Relaxed surfaces of Rb2HgF4 (I4/mmm)

Miller indices refer to the conventional cell with roughly a = 4.6 Å, c = 13.8 Å. A slab's termination, or an adsorbate's site, needn't be the most stable one. Unless it was free, the lattice is the bulk crystal's, which may come from another functional.

A (110) slab (16 F, 4 Hg and 8 Rb atoms), relaxed in r2SCAN with the first 12 atoms held:
28
Lattice="6.4806 0 0 -3.2403 6.8739 0 0 0 28.8612" pbc="T T F"
Hg 3.24 0 12.81
Rb 0 1.932 12.81
F 3.24 2.242 12.81
F 0 4.632 12.81
Rb 3.24 4.942 12.81
F 1.62 0 14.431
F 4.86 0 14.431
Hg 0 0 16.051
Rb 3.24 1.932 16.051
F 0 2.242 16.051
F 3.24 4.632 16.051
Rb 0 4.942 16.051
F 1.958 0 8.43
Hg 0.054 0 9.498
F -0.323 2.156 9.729
F 2.918 4.718 9.729
Rb 3.219 2.012 9.801
Rb -0.021 4.862 9.801
F 4.792 0 11.069
F 1.486 0 11.363
F 4.726 0 17.499
F 1.552 0 17.792
Rb -0.021 2.012 19.06
F 2.918 2.156 19.132
F -0.323 4.718 19.132
Rb 3.219 4.862 19.06
Hg 3.295 0 19.363
F 5.198 0 20.431

A (110) slab (16 F, 4 Hg and 8 Rb atoms), relaxed in r2SCAN with the first 14 atoms held:
28
Lattice="6.4806 0 0 -3.2403 6.8739 0 0 0 27.241" pbc="T T F"
Hg 3.24 0 11.19
Rb 0 1.932 11.19
F 3.24 2.242 11.19
F 0 4.632 11.19
Rb 3.24 4.942 11.19
F 1.62 0 12.81
F 4.86 0 12.81
Hg 0 0 14.431
Rb 3.24 1.932 14.431
F 0 2.242 14.431
F 3.24 4.632 14.431
Rb 0 4.942 14.431
F 1.62 0 16.051
F 4.86 0 16.051
Hg 0 0 7.738
F 0 2.222 8.137
F 3.24 4.652 8.137
Rb 3.24 2.044 8.371
Rb 0 4.83 8.371
F 1.673 0 9.444
F 4.808 0 9.444
F 3.24 2.215 17.184
F 0 4.659 17.184
Hg 3.24 0 17.675
Rb 0 1.974 17.71
Rb 3.24 4.9 17.71
F 1.512 0 18.903
F 4.969 0 18.903

A (001) slab (8 F, 2 Hg and 4 Rb atoms), relaxed in r2SCAN:
14
Lattice="4.5825 0 0 0 4.5825 0 0 0 27.2584" pbc="T T F"
F 0 0 7.975
Rb 2.291 2.291 8.283
Hg 0 0 10.189
F 2.291 0 10.187
F 0 2.291 10.187
Rb 2.291 2.291 12.131
F 0 0 12.431
F 2.291 2.291 14.828
Rb 0 0 15.128
F 2.291 0 17.071
F 0 2.291 17.071
Hg 2.291 2.291 17.07
Rb 0 0 18.975
F 2.291 2.291 19.284

A (101) slab (32 F, 8 Hg and 16 Rb atoms), relaxed in r2SCAN with the first 30 atoms held:
56
Lattice="7.5994 0 0 2.7633 8.7384 0 0 0 33.2893" pbc="T T F"
F 6.909 0.218 12.297
F 8.29 4.588 12.297
Rb 1.748 1.85 12.908
Rb 3.13 6.22 12.908
F 4.19 1.078 13.762
F 5.571 5.447 13.762
Hg 6.218 0.437 14.471
F 6.909 2.622 14.471
Hg 7.599 4.806 14.471
F 8.29 6.991 14.471
F 2.028 4.165 15.18
F 3.41 8.534 15.18
Rb 4.47 3.393 16.034
Rb 5.851 7.762 16.034
F 5.527 0.655 16.645
F 6.909 5.025 16.645
Rb 7.966 2.287 17.256
Rb 9.347 6.656 17.256
F 2.808 1.515 18.109
F 4.19 5.884 18.109
Hg 4.836 0.874 18.818
F 5.527 3.058 18.818
Hg 6.218 5.243 18.818
F 6.909 7.428 18.818
F 6.864 0.232 19.527
F 8.246 4.602 19.527
Rb 3.088 3.83 20.381
Rb 4.47 8.199 20.381
F 4.145 1.092 20.992
F 5.527 5.461 20.992
F 3.611 8.463 8.105
Rb 2.913 1.23 8.966
Rb 4.428 6.052 8.961
F 6.753 5.049 9.736
Hg 7.382 0.057 10.002
F 5.265 0.72 10.011
Hg 8.765 4.434 10.025
F 3.238 3.783 10.087
F 8.264 2.222 10.317
F 9.63 6.522 10.306
F 4.675 8.106 10.88
Rb 5.795 2.931 11.7
Rb 7.183 7.374 11.806
Rb 8.015 7.044 21.483
Rb 6.64 2.749 21.589
F 2.925 6.312 22.409
F 4.171 3.458 22.973
F 5.569 7.896 22.983
F 1.598 1.896 23.202
Hg 3.67 1.246 23.265
F 7.171 4.96 23.278
Hg 5.054 5.623 23.287
F 5.682 0.631 23.553
Rb 1.923 4.449 24.323
Rb 3.172 8.367 24.328
F 3.988 5.956 25.184

A (100) slab (20 F, 5 Hg and 10 Rb atoms), relaxed in r2SCAN:
35
Lattice="4.5825 0 0 0 13.7478 0 0 0 25.0649" pbc="T T F"
F 0 0 7.925
Hg 2.291 6.874 7.936
F 0 6.874 8.078
F 2.291 4.725 8.154
F 2.291 9.023 8.154
Rb 2.291 2.037 8.304
Rb 2.291 11.711 8.304
Hg 0 0 10.198
F 0 2.259 10.167
F 0 11.488 10.167
Rb 0 5.007 10.255
F 2.291 6.874 10.29
Rb 0 8.741 10.255
F 2.291 0 10.361
F 0 0 12.532
Rb 2.291 1.944 12.532
F 2.291 4.589 12.532
F 0 6.874 12.532
Hg 2.291 6.874 12.532
F 2.291 9.159 12.532
Rb 2.291 11.804 12.532
F 2.291 0 14.704
Rb 0 5.007 14.81
F 2.291 6.874 14.775
Rb 0 8.741 14.81
Hg 0 0 14.867
F 0 2.259 14.898
F 0 11.488 14.898
Rb 2.291 2.037 16.761
Rb 2.291 11.711 16.761
F 2.291 4.725 16.911
F 2.291 9.023 16.911
F 0 6.874 16.987
F 0 0 17.14
Hg 2.291 6.874 17.128
